Relaxed structures from a DFT study of these cases:
- the reaction [CH2O3S]H* + RuO4 → [CH2O3S]ORuO2(OH)* at a full inhibitor layer of methanesulfonic acid (bound by MeSO3H + NH2* → CH3SO3* + NH3; 3.4 per nm²), less one molecule per cell, on amorphous Si3N4 with 4.3 NH2 and 4.3 NH per nm²
- RuO4 adsorbed on a full inhibitor layer of methanesulfonic acid (bound by MeSO3H + NH2* → CH3SO3* + NH3; 3.4 per nm²), less one molecule per cell, on amorphous Si3N4 with 4.3 NH2 and 4.3 NH per nm²
- the reaction RuO4 → RuO4* (in which the surface's Si-N bond parts) at a full inhibitor layer of methanesulfonic acid (bound by MeSO3H + NH2* → CH3SO3* + NH3; 3.4 per nm²), less one molecule per cell, on amorphous Si3N4 with 4.3 NH2 and 4.3 NH per nm²
- the reaction RuO4 → RuO4* (in which the surface's Si-N bond parts) at a full inhibitor layer of methanesulfonic acid (bound by MeSO3H + NH2* → CH3SO3* + NH3; 3.4 per nm²) on amorphous Si3N4 with 4.3 NH2 and 4.3 NH per nm²
- the reaction [CH2O3S]H* + RuO4 → [CH2O3S]ORuO2(OH)* at a full inhibitor layer of methanesulfonic acid (bound by MeSO3H + NH2* → CH3SO3* + NH3; 3.4 per nm²) on amorphous Si3N4 with 4.3 NH2 and 4.3 NH per nm²
- RuO4 adsorbed on a full inhibitor layer of methanesulfonic acid (bound by MeSO3H + NH2* → CH3SO3* + NH3; 3.4 per nm²) on amorphous Si3N4 with 4.3 NH2 and 4.3 NH per nm²

They can include metastable forms and reference structures, such as a clean host or a free molecule. Learned potentials proposed many of the starting structures, and made any amorphous part.

A slab (C3H31N43O13RuS3Si31), relaxed in r2SCAN+rVV10 with the first 39 atoms held:
125
Lattice="10.7284 0 0 0.5929 10.8538 0 0 0 25" pbc="T T F"
H 2.188 4.547 6
H 5.754 2.33 6.18
H 10.494 4.261 6.169
H 3.997 7.335 6.398
H 6.981 8.052 6.418
H 3.483 2.948 6.589
H 6.258 10.457 6.727
H 5.228 4.859 6.786
Si 1.007 4.577 6.898
H 1.956 8.568 7.009
H 10.335 1.802 7.179
N 3.734 6.919 7.282
Si 5.192 1.868 7.478
N 3.711 2.662 7.536
N 8.811 6.255 7.483
H 2.967 10.382 7.474
N 5.474 0.144 7.553
H 8.732 0.884 7.606
H 11.187 8.916 7.608
N 0.959 6.191 7.706
Si 7.428 7.49 7.714
N 8.138 0.096 7.828
Si 4.791 5.75 7.882
Si 2.231 7.385 7.867
N 10.335 8.554 8.019
N 1.193 3.546 8.275
Si 10.277 6.88 8.401
N 3.258 10.443 8.433
Si 10.619 2.415 8.501
N 6.178 6.616 8.522
Si 6.697 0.455 8.707
N 6.376 2.136 8.839
Si 2.889 3.427 8.774
Si 9.291 9.658 8.783
Si 8.696 4.95 8.914
N 7.897 8.588 8.904
N 9.094 3.269 8.985
N 3.942 4.813 9.137
N 2.371 7.853 9.543
Si 2.261 0.797 9.613
N 0.54 1.134 9.554
Si 3.485 9.257 9.632
Si 7.495 3.031 9.845
N 9.799 5.961 9.788
N 7.274 4.744 9.888
N 3.069 2.268 10.008
N 4.981 8.631 10.013
Si 6.638 8.923 10.036
Si 6.421 6.198 10.21
N 7.102 10.533 10.345
N 9.643 10.508 10.313
Si 3.931 5.091 10.828
N 3.431 10.562 10.805
Si 10.519 0.263 10.887
Si 1.967 7.075 11.103
N 7.042 7.588 11.085
N 5.014 6.287 11.23
N 2.306 5.345 11.292
N 7.79 2.484 11.465
Si 10.042 5.76 11.452
Si 8.422 10.33 11.516
Si 3.669 2.449 11.628
N 4.649 3.791 11.609
Si 4.703 7.933 11.633
N 0.967 9.694 11.621
N 11.111 7.067 11.737
N 10.533 4.123 11.815
N 3.039 8.001 12.129
N 4.745 1.265 12.24
N 10.484 1.369 12.246
Si 9.423 2.783 12.286
Si 1.445 4.239 12.329
Si 4.39 10.706 12.251
Si 10.652 8.576 12.44
N 8.969 8.852 12.373
H 5.011 4.062 12.52
N 8.753 6.034 12.545
Si 7.945 7.501 12.496
Si 6.462 1.782 12.576
N 2.221 2.708 12.598
N 5.278 9.277 12.583
Si 2.145 9.348 12.847
N 7.362 0.367 12.875
Si 1.263 1.38 13.176
H 8.497 5.281 13.184
N 2.929 10.84 13.293
H 5.727 9.173 13.481
H 7.586 0.025 13.798
N 6.203 2.804 13.903
N 9.027 3.278 13.873
O 1.32 4.924 13.89
O 7.001 7.571 13.899
N 0.887 8.77 13.88
H 6.785 3.575 14.194
O 3.728 5.374 14.151
H 5.334 2.75 14.411
H 9.764 3.742 14.387
H 8.539 2.647 14.496
H 1.069 8.019 14.537
O 0.834 1.761 14.751
S 2.482 5.369 14.865
H 9.552 7.039 15.121
O 7.253 5.494 15.181
O 9.455 0.547 15.25
S 7.212 6.919 15.327
O 4.13 9.28 15.367
O 2.032 6.57 15.511
O 6.717 10.27 15.454
H 2.815 3.158 15.571
H 8.838 8.587 15.703
C 8.816 7.5 15.779
O 3.968 1.055 15.854
S 10.573 1.211 15.854
H 1.716 10.106 15.95
C 2.505 4.08 16.058
Ru 5.173 10.355 16.142
O 6.231 7.504 16.188
H 1.512 3.971 16.49
C 0.843 0.017 16.673
O 10.336 2.32 16.729
H 3.232 4.384 16.81
H 8.983 7.177 16.806
H 1.709 0.525 17.091
H 0.82 10.446 17.464
O 5.209 10.077 17.802

A slab (C3H31N43O9S3Si31), relaxed in r2SCAN+rVV10 with the first 39 atoms held:
120
Lattice="10.7284 0 0 0.5929 10.8538 0 0 0 25" pbc="T T F"
H 2.188 4.547 6
H 5.754 2.33 6.18
H 10.494 4.261 6.169
H 3.997 7.335 6.398
H 6.981 8.052 6.418
H 3.483 2.948 6.589
H 6.258 10.457 6.727
H 5.228 4.859 6.786
Si 1.007 4.577 6.898
H 1.956 8.568 7.009
H 10.335 1.802 7.179
N 3.734 6.919 7.282
Si 5.192 1.868 7.478
N 3.711 2.662 7.536
N 8.811 6.255 7.483
H 2.967 10.382 7.474
N 5.474 0.144 7.553
H 8.732 0.884 7.606
H 11.187 8.916 7.608
N 0.959 6.191 7.706
Si 7.428 7.49 7.714
N 8.138 0.096 7.828
Si 4.791 5.75 7.882
Si 2.231 7.385 7.867
N 10.335 8.554 8.019
N 1.193 3.546 8.275
Si 10.277 6.88 8.401
N 3.258 10.443 8.433
Si 10.619 2.415 8.501
N 6.178 6.616 8.522
Si 6.697 0.455 8.707
N 6.376 2.136 8.839
Si 2.889 3.427 8.774
Si 9.291 9.658 8.783
Si 8.696 4.95 8.914
N 7.897 8.588 8.904
N 9.094 3.269 8.985
N 3.942 4.813 9.137
N 2.371 7.853 9.543
Si 2.26 0.795 9.615
N 0.538 1.135 9.555
Si 3.485 9.261 9.637
Si 7.497 3.03 9.845
N 9.801 5.958 9.788
N 7.274 4.742 9.89
N 3.07 2.265 10.003
N 4.98 8.637 10.031
Si 6.638 8.92 10.037
Si 6.421 6.198 10.209
N 7.1 10.532 10.35
N 9.637 10.511 10.313
Si 3.934 5.091 10.828
N 3.423 10.565 10.81
Si 10.516 0.261 10.884
Si 1.964 7.069 11.099
N 7.052 7.582 11.077
N 5.014 6.288 11.233
N 2.306 5.338 11.287
N 7.794 2.479 11.465
Si 10.04 5.755 11.452
Si 8.418 10.326 11.52
Si 3.674 2.443 11.619
N 4.652 3.787 11.601
Si 4.694 7.934 11.64
N 0.961 9.69 11.613
N 11.11 7.06 11.735
N 10.533 4.118 11.817
N 3.029 7.992 12.131
N 4.744 1.261 12.241
N 10.485 1.362 12.25
Si 9.424 2.778 12.287
Si 1.448 4.23 12.321
Si 4.383 10.701 12.262
Si 10.649 8.57 12.431
N 8.969 8.85 12.37
H 5.026 4.056 12.508
N 8.753 6.031 12.547
Si 7.944 7.499 12.491
Si 6.461 1.778 12.571
N 2.225 2.699 12.59
N 5.261 9.266 12.619
Si 2.138 9.349 12.835
N 7.35 0.357 12.884
Si 1.269 1.37 13.171
H 8.499 5.281 13.189
N 2.929 10.829 13.315
H 5.54 9.128 13.581
H 7.643 0.054 13.801
N 6.221 2.816 13.89
N 9.033 3.272 13.88
O 1.333 4.913 13.888
O 6.998 7.577 13.882
N 0.881 8.765 13.872
O 3.739 5.388 14.12
H 6.811 3.589 14.157
H 5.344 2.809 14.384
H 9.786 3.719 14.387
H 8.553 2.635 14.503
H 1.06 8.005 14.52
O 0.85 1.784 14.743
S 2.501 5.365 14.847
O 7.155 5.517 15.202
H 9.502 6.977 15.166
O 9.508 0.557 15.336
S 7.152 6.946 15.322
H 2.858 3.151 15.519
O 2.048 6.553 15.511
H 8.84 8.558 15.71
C 8.769 7.475 15.801
H 1.739 10.042 15.846
S 10.669 1.192 15.889
C 2.564 4.065 16.03
O 6.173 7.592 16.135
H 1.587 3.945 16.494
C 1.582 10.819 16.591
O 10.495 2.269 16.818
H 3.315 4.367 16.76
H 8.902 7.164 16.836
H 1.924 0.434 16.891
H 1.056 10.422 17.458

A slab (C3H31N43O9S3Si31), relaxed in r2SCAN+rVV10 with the first 39 atoms held:
120
Lattice="10.7284 0 0 0.5929 10.8538 0 0 0 25" pbc="T T F"
H 2.188 4.547 6
H 5.754 2.33 6.18
H 10.494 4.261 6.169
H 3.997 7.335 6.398
H 6.981 8.052 6.418
H 3.483 2.948 6.589
H 6.258 10.457 6.727
H 5.228 4.859 6.786
Si 1.007 4.577 6.898
H 1.956 8.568 7.009
H 10.335 1.802 7.179
N 3.734 6.919 7.282
Si 5.192 1.868 7.478
N 3.711 2.662 7.536
N 8.811 6.255 7.483
H 2.967 10.382 7.474
N 5.474 0.144 7.553
H 8.732 0.884 7.606
H 11.187 8.916 7.608
N 0.959 6.191 7.706
Si 7.428 7.49 7.714
N 8.138 0.096 7.828
Si 4.791 5.75 7.882
Si 2.231 7.385 7.867
N 10.335 8.554 8.019
N 1.193 3.546 8.275
Si 10.277 6.88 8.401
N 3.258 10.443 8.433
Si 10.619 2.415 8.501
N 6.178 6.616 8.522
Si 6.697 0.455 8.707
N 6.376 2.136 8.839
Si 2.889 3.427 8.774
Si 9.291 9.658 8.783
Si 8.696 4.95 8.914
N 7.897 8.588 8.904
N 9.094 3.269 8.985
N 3.942 4.813 9.137
N 2.371 7.853 9.543
Si 2.26 0.795 9.615
N 0.538 1.135 9.555
Si 3.485 9.261 9.637
Si 7.497 3.03 9.845
N 9.801 5.958 9.787
N 7.274 4.742 9.89
N 3.07 2.265 10.003
N 4.98 8.637 10.031
Si 6.638 8.92 10.037
Si 6.421 6.198 10.209
N 7.1 10.532 10.35
N 9.637 10.511 10.313
Si 3.934 5.091 10.828
N 3.423 10.565 10.81
Si 10.516 0.261 10.884
Si 1.964 7.069 11.099
N 7.052 7.582 11.077
N 5.014 6.288 11.233
N 2.306 5.338 11.287
N 7.794 2.479 11.465
Si 10.04 5.755 11.452
Si 8.418 10.326 11.52
Si 3.674 2.443 11.619
N 4.652 3.787 11.601
Si 4.694 7.934 11.64
N 0.961 9.69 11.613
N 11.11 7.06 11.735
N 10.533 4.118 11.817
N 3.029 7.992 12.131
N 4.744 1.261 12.241
N 10.485 1.362 12.25
Si 9.424 2.778 12.287
Si 1.448 4.23 12.321
Si 4.383 10.701 12.262
Si 10.649 8.57 12.431
N 8.969 8.85 12.37
H 5.026 4.056 12.508
N 8.753 6.031 12.547
Si 7.944 7.499 12.491
Si 6.461 1.779 12.571
N 2.225 2.699 12.59
N 5.261 9.266 12.619
Si 2.138 9.349 12.835
N 7.35 0.357 12.884
Si 1.269 1.37 13.171
H 8.499 5.281 13.189
N 2.929 10.829 13.315
H 5.54 9.128 13.581
H 7.643 0.054 13.801
N 6.221 2.816 13.89
N 9.033 3.272 13.88
O 1.333 4.913 13.888
O 6.998 7.577 13.882
N 0.881 8.765 13.872
O 3.739 5.388 14.12
H 6.811 3.589 14.157
H 5.344 2.809 14.384
H 9.786 3.719 14.387
H 8.553 2.635 14.502
H 1.06 8.005 14.52
O 0.85 1.784 14.743
S 2.501 5.365 14.847
O 7.155 5.517 15.202
H 9.503 6.977 15.166
O 9.508 0.557 15.336
S 7.152 6.946 15.322
H 2.858 3.151 15.519
O 2.047 6.553 15.511
H 8.841 8.558 15.71
C 8.77 7.474 15.801
H 1.739 10.042 15.845
S 10.669 1.192 15.889
C 2.565 4.065 16.03
O 6.173 7.592 16.136
H 1.587 3.945 16.494
C 1.582 10.819 16.591
O 10.495 2.269 16.818
H 3.315 4.366 16.76
H 8.902 7.163 16.836
H 1.924 0.434 16.89
H 1.056 10.422 17.458

A slab (C3H31N43O13RuS3Si31), relaxed in r2SCAN+rVV10 with the first 39 atoms held:
125
Lattice="10.7284 0 0 0.5929 10.8538 0 0 0 25" pbc="T T F"
H 2.188 4.547 6
H 5.754 2.33 6.18
H 10.494 4.261 6.169
H 3.997 7.335 6.398
H 6.981 8.052 6.418
H 3.483 2.948 6.589
H 6.258 10.457 6.727
H 5.228 4.859 6.786
Si 1.007 4.577 6.898
H 1.956 8.568 7.009
H 10.335 1.802 7.179
N 3.734 6.919 7.282
Si 5.192 1.868 7.478
N 3.711 2.662 7.536
N 8.811 6.255 7.483
H 2.967 10.382 7.474
N 5.474 0.144 7.553
H 8.732 0.884 7.606
H 11.187 8.916 7.608
N 0.959 6.191 7.706
Si 7.428 7.49 7.714
N 8.138 0.096 7.828
Si 4.791 5.75 7.882
Si 2.231 7.385 7.867
N 10.335 8.554 8.019
N 1.193 3.546 8.275
Si 10.277 6.88 8.401
N 3.258 10.443 8.433
Si 10.619 2.415 8.501
N 6.178 6.616 8.522
Si 6.697 0.455 8.707
N 6.376 2.136 8.839
Si 2.889 3.427 8.774
Si 9.291 9.658 8.783
Si 8.696 4.95 8.914
N 7.897 8.588 8.904
N 9.094 3.269 8.985
N 3.942 4.813 9.137
N 2.371 7.853 9.543
Si 2.262 0.796 9.615
N 0.539 1.14 9.561
Si 3.486 9.262 9.637
Si 7.499 3.027 9.849
N 9.8 5.955 9.79
N 7.275 4.739 9.894
N 3.069 2.267 10.005
N 4.981 8.64 10.035
Si 6.64 8.915 10.037
Si 6.418 6.195 10.208
N 7.099 10.529 10.344
N 9.637 10.528 10.315
Si 3.931 5.093 10.829
N 3.43 10.566 10.805
Si 10.52 0.267 10.89
Si 1.959 7.069 11.095
N 7.06 7.574 11.067
N 5.011 6.293 11.229
N 2.298 5.339 11.277
N 7.8 2.467 11.472
Si 10.036 5.754 11.457
Si 8.415 10.348 11.515
Si 3.678 2.446 11.619
N 4.647 3.793 11.603
Si 4.686 7.935 11.642
N 0.956 9.69 11.607
N 11.103 7.064 11.728
N 10.531 4.121 11.837
N 3.02 7.996 12.128
N 4.75 1.262 12.232
N 10.497 1.359 12.272
Si 9.431 2.772 12.307
Si 1.453 4.237 12.329
Si 4.39 10.704 12.257
Si 10.636 8.574 12.418
N 8.954 8.863 12.367
H 5.041 4.036 12.511
Si 7.938 7.504 12.486
Si 6.461 1.786 12.583
N 2.226 2.702 12.595
N 8.757 6.042 12.563
N 5.264 9.265 12.619
Si 2.132 9.348 12.832
N 7.395 0.393 12.901
Si 1.289 1.364 13.174
H 8.492 5.306 13.213
N 2.929 10.824 13.288
H 5.453 9.127 13.605
H 7.912 10.718 13.758
N 6.19 2.871 13.855
N 9.055 3.235 13.914
O 1.375 4.926 13.891
O 6.967 7.588 13.853
N 0.864 8.762 13.865
O 3.757 5.567 13.998
H 6.876 3.52 14.211
H 9.784 3.759 14.38
H 5.436 2.692 14.499
H 1.065 7.98 14.484
H 8.695 2.535 14.551
O 0.935 1.714 14.795
S 2.57 5.442 14.796
O 7.16 5.622 15.305
S 7.02 7.048 15.329
O 4.813 0.198 15.399
H 3.055 3.229 15.375
H 9.357 7.347 15.365
O 2.067 6.584 15.504
H 8.471 8.84 15.834
O 9.566 0.963 15.858
C 2.804 4.128 15.934
C 8.522 7.757 15.933
H 0.882 9.705 15.875
O 5.905 7.65 15.993
S 0.238 1.171 16.076
O 2.822 10.047 16.126
H 1.897 3.98 16.513
C 1.521 10.374 16.458
H 3.633 4.427 16.575
Ru 4.497 10.647 16.769
H 8.603 7.471 16.981
O 0.64 2.074 17.129
H 2.363 1.579 17.421
O 3.326 1.413 17.501
H 1.309 10.293 17.531
O 4.931 9.688 18.062

A slab (C3H31N43O13RuS3Si31), relaxed in r2SCAN+rVV10 with the first 39 atoms held:
125
Lattice="10.7284 0 0 0.5929 10.8538 0 0 0 25" pbc="T T F"
H 2.188 4.547 6
H 5.754 2.33 6.18
H 10.494 4.261 6.169
H 3.997 7.335 6.398
H 6.981 8.052 6.418
H 3.483 2.948 6.589
H 6.258 10.457 6.727
H 5.228 4.859 6.786
Si 1.007 4.577 6.898
H 1.956 8.568 7.009
H 10.335 1.802 7.179
N 3.734 6.919 7.282
Si 5.192 1.868 7.478
N 3.711 2.662 7.536
N 8.811 6.255 7.483
H 2.967 10.382 7.474
N 5.474 0.144 7.553
H 8.732 0.884 7.606
H 11.187 8.916 7.608
N 0.959 6.191 7.706
Si 7.428 7.49 7.714
N 8.138 0.096 7.828
Si 4.791 5.75 7.882
Si 2.231 7.385 7.867
N 10.335 8.554 8.019
N 1.193 3.546 8.275
Si 10.277 6.88 8.401
N 3.258 10.443 8.433
Si 10.619 2.415 8.501
N 6.178 6.616 8.522
Si 6.697 0.455 8.707
N 6.376 2.136 8.839
Si 2.889 3.427 8.774
Si 9.291 9.658 8.783
Si 8.696 4.95 8.914
N 7.897 8.588 8.904
N 9.094 3.269 8.985
N 3.942 4.813 9.137
N 2.371 7.853 9.543
Si 2.262 0.796 9.615
N 0.539 1.138 9.558
Si 3.486 9.261 9.637
Si 7.498 3.029 9.846
N 9.8 5.958 9.788
N 7.275 4.741 9.892
N 3.068 2.268 10.008
N 4.982 8.639 10.034
Si 6.64 8.917 10.037
Si 6.419 6.196 10.209
N 7.099 10.53 10.346
N 9.637 10.521 10.314
Si 3.933 5.09 10.83
N 3.429 10.565 10.806
Si 10.517 0.266 10.886
Si 1.963 7.067 11.096
N 7.055 7.579 11.074
N 5.012 6.29 11.231
N 2.302 5.338 11.283
N 7.798 2.474 11.467
Si 10.039 5.754 11.452
Si 8.417 10.339 11.517
Si 3.675 2.443 11.626
N 4.645 3.79 11.608
Si 4.692 7.933 11.641
N 0.96 9.691 11.608
N 11.107 7.063 11.728
N 10.533 4.118 11.818
N 3.025 7.994 12.128
N 4.75 1.259 12.237
N 10.49 1.36 12.264
Si 9.429 2.777 12.294
Si 1.448 4.232 12.325
Si 4.389 10.701 12.257
Si 10.643 8.573 12.418
N 8.962 8.859 12.367
H 5.034 4.034 12.518
Si 7.942 7.503 12.489
Si 6.464 1.788 12.579
N 2.221 2.699 12.601
N 8.757 6.038 12.554
N 5.264 9.263 12.622
Si 2.137 9.348 12.83
N 7.38 0.381 12.89
Si 1.28 1.36 13.171
H 8.494 5.293 13.196
N 2.931 10.825 13.296
H 5.475 9.113 13.602
H 8.066 10.796 13.792
N 6.203 2.869 13.852
N 9.054 3.269 13.892
O 1.336 4.918 13.887
O 6.995 7.584 13.875
N 0.873 8.76 13.866
O 3.72 5.523 14.069
H 6.854 3.571 14.168
H 9.795 3.765 14.37
H 8.623 2.611 14.527
H 5.466 2.679 14.514
H 1.071 7.972 14.479
O 0.876 1.7 14.785
S 2.506 5.419 14.828
H 9.488 7.099 15.197
O 7.176 5.564 15.255
S 7.137 6.995 15.334
O 9.431 0.753 15.526
H 2.981 3.215 15.456
O 1.996 6.575 15.513
H 8.77 8.657 15.735
O 4.486 1.15 15.807
C 8.734 7.572 15.826
H 0.956 9.686 15.89
S 10.744 1.136 15.954
C 2.666 4.112 15.986
O 6.129 7.647 16.107
O 2.798 10.343 16.267
H 1.714 3.957 16.487
C 1.439 10.459 16.497
H 3.431 4.426 16.695
H 8.869 7.266 16.862
O 0.133 2.118 17.006
Ru 3.668 0.375 17.064
H 1.148 10.377 17.551
H 1.754 1.737 17.752
O 2.709 1.7 17.968
O 4.882 10.197 18.22
